Relaxed structures: Ia-3 AgSbF6(110) on Fd-3m Si(100)

2 cells of AgSbF6(110) on 9 of Si(100), with [1-1-1] along [01-3]; the film is strained by +4.1% and −1.9% in the plane and −0.7% along its normal. The learned potential PET-MAD placed the film on the substrate, for up to three pairs of terminations. DFT then relaxed up to 6 Å on each side of the interface, with the rest of the substrate held and the rest of the film rigid, and the same atoms of each slab alone.

The interface (24 Ag, 144 F, 18 H, 24 Sb and 153 Si atoms), relaxed in r2SCAN+rVV10:
363
Lattice="3.8403 7.6806 0 -15.3612 3.8403 0 0 0 60.48" pbc="T T F"
H -5.758 1.659 7.87
H -1.917 1.659 7.87
H -13.438 5.5 7.87
H -9.598 5.5 7.87
H -5.758 5.5 7.87
H -1.917 5.5 7.87
H 1.923 5.5 7.87
H -9.598 9.34 7.87
H -5.758 9.34 7.87
H -13.447 3.691 9.02
H -9.606 3.691 9.02
H -5.766 3.69 9.02
H -1.926 3.691 9.02
H -13.447 7.531 9.02
H -9.606 7.531 9.02
H -5.766 7.531 9.02
H -1.926 7.531 9.02
H 1.915 7.531 9.02
Si -5.761 2.223 9.244
Si -1.921 2.223 9.244
Si -13.441 6.063 9.244
Si -9.601 6.063 9.244
Si -5.761 6.063 9.244
Si -1.921 6.063 9.244
Si 1.92 6.063 9.244
Si -9.601 9.904 9.244
Si -5.761 9.904 9.244
Si -3.842 1.895 10.535
Si -0.001 1.895 10.535
Si -11.522 5.736 10.535
Si -7.682 5.736 10.535
Si -3.842 5.736 10.535
Si -0.001 5.736 10.535
Si -11.522 9.576 10.535
Si -7.682 9.576 10.535
Si -3.842 9.576 10.535
Si -11.521 3.818 11.892
Si -7.68 3.818 11.892
Si -3.84 3.818 11.892
Si 0 3.818 11.892
Si -11.521 7.658 11.892
Si -7.68 7.658 11.892
Si -3.84 7.658 11.892
Si 0 7.658 11.892
Si -11.521 11.498 11.892
Si -13.441 3.842 13.248
Si -9.601 3.842 13.248
Si -5.761 3.842 13.248
Si -1.921 3.842 13.248
Si 1.92 3.842 13.248
Si -9.601 7.683 13.248
Si -5.761 7.683 13.248
Si -1.921 7.683 13.248
Si 1.92 7.683 13.248
Si -5.76 1.92 14.602
Si -1.92 1.92 14.602
Si -13.441 5.76 14.602
Si -9.601 5.76 14.602
Si -5.76 5.76 14.602
Si -1.92 5.76 14.602
Si 1.92 5.76 14.602
Si -9.601 9.601 14.602
Si -5.76 9.601 14.602
Si -7.681 1.92 15.96
Si -3.84 1.92 15.96
Si 0 1.92 15.96
Si -11.521 5.76 15.96
Si -7.681 5.76 15.96
Si -3.84 5.76 15.96
Si 0 5.76 15.96
Si -11.521 9.601 15.96
Si -7.681 9.601 15.96
Si 0 0 17.318
Si -11.521 3.84 17.318
Si -7.681 3.84 17.318
Si -3.84 3.84 17.318
Si 0 3.84 17.318
Si -11.521 7.681 17.318
Si -7.681 7.681 17.318
Si -3.84 7.681 17.318
Si 0 7.681 17.318
Si -13.441 3.84 18.676
Si -9.601 3.84 18.676
Si -5.76 3.84 18.676
Si -1.92 3.84 18.676
Si 1.92 3.84 18.676
Si -9.601 7.681 18.676
Si -5.76 7.681 18.676
Si -1.92 7.681 18.676
Si 1.92 7.681 18.676
Si -5.76 1.92 20.033
Si -1.92 1.92 20.033
Si -13.441 5.76 20.033
Si -9.601 5.76 20.033
Si -5.76 5.76 20.033
Si -1.92 5.76 20.033
Si 1.92 5.76 20.033
Si -9.601 9.601 20.033
Si -5.76 9.601 20.033
Si -7.681 1.92 21.391
Si -3.84 1.92 21.391
Si 0 1.92 21.391
Si -11.521 5.76 21.391
Si -7.681 5.76 21.391
Si -3.84 5.76 21.391
Si 0 5.76 21.391
Si -11.521 9.601 21.391
Si -7.681 9.601 21.391
Si 0 0 22.749
Si -11.521 3.84 22.749
Si -7.681 3.84 22.749
Si -3.84 3.84 22.749
Si 0 3.84 22.749
Si -11.521 7.681 22.749
Si -7.681 7.681 22.749
Si -3.84 7.681 22.749
Si 0 7.681 22.749
Si -13.441 3.84 24.107
Si -9.601 3.84 24.107
Si -5.76 3.84 24.107
Si -1.92 3.84 24.107
Si 1.92 3.84 24.107
Si -9.601 7.681 24.107
Si -5.76 7.681 24.107
Si -1.92 7.681 24.107
Si 1.92 7.681 24.107
Si -5.76 1.92 25.464
Si -1.92 1.92 25.464
Si -13.441 5.76 25.464
Si -9.601 5.76 25.464
Si -5.76 5.76 25.464
Si -1.92 5.76 25.464
Si 1.92 5.76 25.464
Si -9.601 9.601 25.464
Si -5.76 9.601 25.464
Si 0.004 1.952 26.814
Si -11.526 5.671 26.816
Si -3.837 5.663 26.839
Si -7.679 5.778 26.817
Si 0.005 5.827 26.831
Si -11.524 9.578 26.82
Si -3.844 9.574 26.806
Si -7.684 9.664 26.81
Si -3.83 1.949 26.859
Si -7.674 3.823 28.129
Si -15.334 3.851 28.144
Si -11.56 7.589 28.114
Si -3.867 7.592 28.117
Si -7.652 7.756 28.119
Si 0.006 3.908 28.15
Si 0.065 7.74 28.246
Si -11.533 3.817 28.303
Si -3.881 3.806 28.349
Si -9.608 7.623 29.404
Si -13.463 7.599 29.525
Si -5.76 7.66 29.528
Si -1.956 7.881 29.483
Si -1.82 3.672 29.632
Si -9.54 3.772 29.573
Si 2.031 7.843 29.614
Si -5.897 3.737 29.675
Si -13.498 3.939 29.65
Si -1.913 5.82 30.476
Si 2.593 5.765 30.522
Si -10.368 9.539 30.497
Si -8.985 5.749 30.709
Si -6.56 5.765 30.697
Si -4.993 9.525 30.78
Si -14.01 5.831 31.019
Si -6.427 1.85 31.056
Si -1.108 1.922 31.097
F -2.192 5.992 32.039
F -9.706 5.989 32.137
F -8.101 3.874 32.233
F 2.314 5.759 32.243
F -6.091 5.899 32.249
F -10.148 9.077 32.184
F -5.69 9.3 32.235
F -12.066 3.104 32.489
F 0.007 4.652 32.926
F 0.148 7.272 32.872
Ag -5.677 1.623 33.326
F -14.497 3.687 33.312
Ag -13.4 6.176 33.338
Ag -1.216 2.048 33.501
Sb -3.938 4.52 33.581
Sb -9.37 10.083 33.815
F -3.482 2.535 33.924
Sb 0.976 5.94 33.907
Sb -9.178 3.815 34.048
F -4.206 6.468 34.031
F -8.243 8.589 33.952
F -8.095 5.398 34.286
Ag -6.433 6.875 34.548
F 2.246 7.195 34.482
F -7.679 2.72 34.599
F 2.066 4.553 34.572
F -2.4 4.755 34.747
F -10.728 9.318 34.837
F -5.252 4.212 34.982
F -12.406 3.483 35.117
F -0.092 5.974 35.433
F -10.227 6.738 35.447
F -0.764 8.616 35.478
F -0.232 2.664 35.679
F -13.031 6.029 35.845
F -5.94 8.81 35.805
F -9.422 4.032 36.041
F -3.316 8.08 36.027
F -3.092 2.948 36.607
F -8.838 8.763 36.619
Ag -6.904 4.181 36.819
F -5.164 6.371 36.82
F 1.506 8.098 36.827
F -14.728 4.305 36.909
F -7.954 6.325 36.855
Ag -2.134 5.4 37.058
Sb -3.933 1.373 37.2
Sb 0.95 2.324 37.16
Ag -11.282 3.118 37.209
Sb -9.646 7.129 37.188
Sb -4.77 8.194 37.202
F 1.26 4.179 37.319
Ag 2.995 6.25 37.255
F -11.267 8.082 37.525
F -8.285 2.321 37.615
F -5.526 2.33 37.576
F -0.906 7.453 37.835
F -10.52 5.6 37.866
F -0.523 2.462 38.352
F -6.284 8.223 38.352
F -13.207 5.769 38.595
F -3.606 7.69 38.595
F -3.651 4.578 38.751
F -9.412 10.338 38.751
F -3.296 1.713 38.957
F -9.057 7.473 38.957
F -8.114 4.561 39.106
F 1.487 6.481 39.106
F -10.496 3.218 39.333
F -0.895 5.138 39.333
F -15.247 4.026 39.873
F -5.646 5.946 39.873
F -5.525 3.313 40.174
F -11.286 9.073 40.174
F -8.261 2.11 40.266
F 1.34 4.031 40.266
Ag -1.439 1.865 40.525
Sb -9.122 3.785 40.524
Sb -4.325 4.742 40.527
Sb 0.479 5.705 40.524
Ag -12.008 6.661 40.537
Ag -7.199 7.626 40.525
Ag -2.408 8.582 40.537
Sb -10.085 10.503 40.527
F -9.984 5.46 40.78
F -0.383 7.38 40.78
F -12.73 4.257 40.884
F -3.13 6.177 40.884
F -3.001 3.54 41.18
F -8.761 9.3 41.18
F -7.745 4.35 41.71
F 1.856 6.27 41.71
F -10.121 3.003 41.944
F -0.521 4.923 41.944
F 0.418 2.01 42.089
F -5.343 7.771 42.089
F -4.999 4.909 42.302
F -10.759 10.669 42.302
F -5.024 1.784 42.462
F -10.784 7.545 42.462
F -2.349 1.263 42.703
F -8.11 7.023 42.703
F -7.813 2.039 43.304
F 1.788 3.959 43.304
F -12.764 5.277 43.53
F -3.164 7.197 43.53
F -9.909 5.281 43.667
F -0.309 7.201 43.667
Sb -3.835 1.381 43.894
Sb 0.961 2.343 43.888
Ag -11.523 3.301 43.89
Ag -6.732 4.266 43.892
Ag -1.922 5.221 43.89
Ag 2.869 6.186 43.892
Sb -9.596 7.141 43.894
Sb -4.799 8.103 43.888
F -3.52 3.24 44.125
F -9.281 9.001 44.125
F -0.676 3.246 44.246
F -6.436 9.007 44.246
F 0.13 0.726 44.462
F -5.63 6.487 44.462
F -5.324 1.502 45.083
F -11.084 7.262 45.083
F -2.646 0.969 45.326
F -8.406 6.73 45.326
F -8.452 3.618 45.482
F 1.149 5.538 45.482
F -13.857 6.513 45.687
F -4.256 8.433 45.687
F -12.914 3.601 45.837
F -3.314 5.521 45.837
F -5.696 4.178 46.064
F -11.456 9.938 46.064
F -10.447 4.986 46.603
F -0.846 6.906 46.603
F -0.717 4.264 46.887
F -6.477 10.025 46.887
F -3.432 3.056 46.995
F -9.192 8.816 46.995
Ag -1.372 1.865 47.15
Ag -7.133 7.625 47.15
Sb -9.126 3.781 47.246
Sb 0.475 5.702 47.246
Sb -4.311 4.719 47.254
Sb -10.071 10.479 47.254
Ag -12.12 6.486 47.371
Ag -2.52 8.406 47.371
F -14.761 4.481 47.534
F -5.161 6.402 47.534
F -7.934 5.214 47.639
F 1.667 7.134 47.639
F -7.807 2.579 47.921
F 1.793 4.499 47.921
F -12.557 3.33 48.483
F -2.956 5.25 48.483
F -5.321 3.948 48.664
F -11.081 9.709 48.664
F -9.812 3.941 49.009
F -0.212 5.861 49.009
F -10.337 6.815 48.954
F -0.737 8.735 48.954
F -0.438 2.74 49.23
F -6.198 8.501 49.23
F -13.206 5.998 49.538
F -3.606 7.918 49.538
Ag -7.074 4.124 50.28
Ag 2.527 6.044 50.28
F -3.333 2.909 50.396
F -9.094 8.669 50.396
F -15.086 4.312 50.526
F -8.292 6.107 50.493
F -5.486 6.232 50.526
F 1.309 8.027 50.493
Ag -11.345 2.858 50.583
Ag -1.744 4.779 50.583
Sb 0.686 2.316 50.741
Sb -5.075 8.076 50.741
Sb -4.19 1.247 50.819
Sb -9.95 7.007 50.819
F -8.608 2.294 50.887
F 0.992 4.214 50.887
F -5.834 2.191 51.028
F -11.594 7.952 51.028
F -10.782 5.323 51.151
F -1.181 7.243 51.151
F -0.856 2.649 51.804
F -6.617 8.409 51.804
F -13.59 5.784 52.216
F -3.989 7.704 52.216
F -3.768 1.453 52.626
F -9.529 7.214 52.626

The strained slab of Ia-3 AgSbF6(110) alone (24 Ag, 144 F and 24 Sb atoms), relaxed in r2SCAN+rVV10:
192
Lattice="3.8403 7.6806 0 -15.3612 3.8403 0 0 0 34.56" pbc="T T F"
F -9.102 3.651 6.897
F 0.499 5.57 6.897
F -13.41 3.359 7.253
F -3.806 5.279 7.255
F -6.049 3.765 7.685
F -11.808 9.524 7.683
F -10.978 5.001 8.311
F -1.38 6.919 8.312
F -3.764 2.876 8.544
F -1.157 4.181 8.493
F -9.525 8.636 8.541
F -6.913 9.939 8.495
Sb -9.592 3.744 8.69
Sb -4.683 4.554 8.727
Sb 0.008 5.663 8.69
Sb -10.444 10.315 8.726
Ag -11.969 7.128 8.869
Ag -2.369 9.048 8.869
F 0.102 0.407 8.982
F -8.385 5.192 8.981
F -5.661 6.166 8.98
F 1.216 7.111 8.983
F -8.206 2.522 9.201
F 1.398 4.446 9.198
Ag -1.843 1.769 9.291
Ag -7.604 7.531 9.291
F -12.953 3.266 9.922
F -3.348 5.183 9.921
F -5.582 3.775 10.241
F -11.345 9.538 10.239
F -10.057 3.84 10.541
F -0.458 5.764 10.541
F -10.204 6.745 10.469
F -0.603 8.668 10.468
F -0.252 2.726 10.808
F -6.013 8.488 10.808
F -12.962 6.04 11.02
F -3.359 7.964 11.02
F -3.096 2.943 11.631
F -8.854 8.703 11.634
F -8.003 6.218 11.834
F 1.597 8.136 11.833
F -14.717 4.314 11.996
F -5.118 6.236 12
Ag -11.788 3.446 12.116
Ag -2.188 5.367 12.116
Sb -3.886 1.329 12.248
Sb 0.94 2.34 12.229
Sb -9.647 7.089 12.248
Sb -4.82 8.102 12.23
Ag -6.637 4.283 12.344
Ag 2.963 6.202 12.344
F -8.334 2.27 12.453
F 1.267 4.188 12.454
F -5.529 2.197 12.635
F -11.289 7.957 12.637
F -10.439 5.475 12.833
F -0.837 7.394 12.832
F -0.548 2.438 13.414
F -6.308 8.198 13.414
F -13.232 5.745 13.657
F -3.631 7.666 13.657
F -3.676 4.554 13.813
F -9.437 10.314 13.813
F -3.321 1.689 14.018
F -9.081 7.449 14.018
F -8.139 4.537 14.168
F 1.462 6.457 14.168
F -10.521 3.194 14.395
F -0.92 5.114 14.395
F -15.272 4.002 14.934
F -5.671 5.922 14.934
F -5.55 3.289 15.236
F -11.31 9.05 15.236
F -8.285 2.086 15.328
F 1.315 4.007 15.328
Ag -1.464 1.841 15.587
Sb -9.147 3.761 15.586
Sb -4.349 4.718 15.589
Sb 0.454 5.681 15.586
Ag -12.033 6.637 15.599
Ag -7.224 7.602 15.587
Ag -2.432 8.557 15.599
Sb -10.11 10.479 15.589
F -10.009 5.436 15.842
F -0.408 7.356 15.842
F -12.755 4.233 15.945
F -3.155 6.153 15.945
F -3.026 3.516 16.242
F -8.786 9.276 16.242
F -7.77 4.326 16.772
F 1.831 6.246 16.772
F -10.146 2.979 17.006
F -0.546 4.899 17.006
F 0.393 1.986 17.151
F -5.368 7.747 17.151
F -5.023 4.885 17.364
F -10.784 10.645 17.364
F -5.048 1.76 17.524
F -10.809 7.521 17.524
F -2.374 1.239 17.765
F -8.135 6.999 17.765
F -7.838 2.015 18.366
F 1.763 3.935 18.366
F -12.789 5.253 18.592
F -3.189 7.173 18.592
F -9.934 5.257 18.729
F -0.333 7.177 18.729
Sb -3.86 1.357 18.956
Sb 0.936 2.319 18.95
Ag -11.547 3.277 18.952
Ag -6.756 4.242 18.954
Ag -1.947 5.197 18.952
Ag 2.844 6.162 18.954
Sb -9.62 7.117 18.956
Sb -4.824 8.079 18.95
F -3.545 3.216 19.187
F -9.306 8.977 19.187
F -0.701 3.223 19.308
F -6.461 8.983 19.308
F 0.105 0.702 19.524
F -5.655 6.463 19.524
F -5.348 1.478 20.145
F -11.109 7.238 20.145
F -2.671 0.945 20.388
F -8.431 6.706 20.388
F -8.477 3.594 20.544
F 1.124 5.514 20.544
F -13.882 6.489 20.749
F -4.281 8.409 20.749
F -12.939 3.577 20.899
F -3.339 5.497 20.899
F -5.721 4.154 21.126
F -11.481 9.914 21.126
F -10.472 4.962 21.665
F -0.871 6.882 21.665
F -0.742 4.24 21.948
F -6.502 10.001 21.948
F -3.456 3.032 22.057
F -9.217 8.792 22.057
Ag -1.397 1.841 22.212
Ag -7.157 7.601 22.212
Sb -9.151 3.757 22.308
Sb -4.336 4.695 22.316
Sb 0.45 5.678 22.308
Sb -10.096 10.455 22.316
Ag -12.145 6.462 22.433
Ag -2.544 8.382 22.433
F -14.786 4.457 22.596
F -5.186 6.378 22.596
F -7.959 5.19 22.701
F 1.642 7.11 22.701
F -7.832 2.554 22.983
F 1.769 4.475 22.983
F -12.582 3.306 23.545
F -2.981 5.226 23.545
F -5.346 3.924 23.726
F -11.106 9.685 23.726
F -10.362 6.791 24.016
F -0.761 8.711 24.016
F -9.837 3.917 24.071
F -0.236 5.837 24.071
F -0.463 2.716 24.292
F -6.223 8.477 24.292
F -13.231 5.974 24.6
F -3.63 7.894 24.6
Ag -7.099 4.1 25.342
Ag 2.502 6.02 25.342
F -3.358 2.885 25.458
F -9.119 8.645 25.458
F -15.111 4.288 25.588
Ag -1.769 4.755 25.645
F -8.317 6.083 25.555
F -5.51 6.208 25.588
F 1.284 8.003 25.555
Ag -7.53 10.515 25.645
Sb 0.661 2.292 25.803
Sb -5.099 8.052 25.803
Sb -4.215 1.223 25.881
F -8.633 2.27 25.948
F 0.967 4.19 25.948
Sb -9.975 6.983 25.881
F -5.859 2.167 26.09
F -11.619 7.928 26.09
F -10.807 5.299 26.213
F -1.206 7.219 26.213
F -0.881 2.625 26.866
F -6.642 8.385 26.866
F -13.614 5.76 27.278
F -4.014 7.68 27.278
F -3.793 1.429 27.687
F -9.553 7.19 27.687
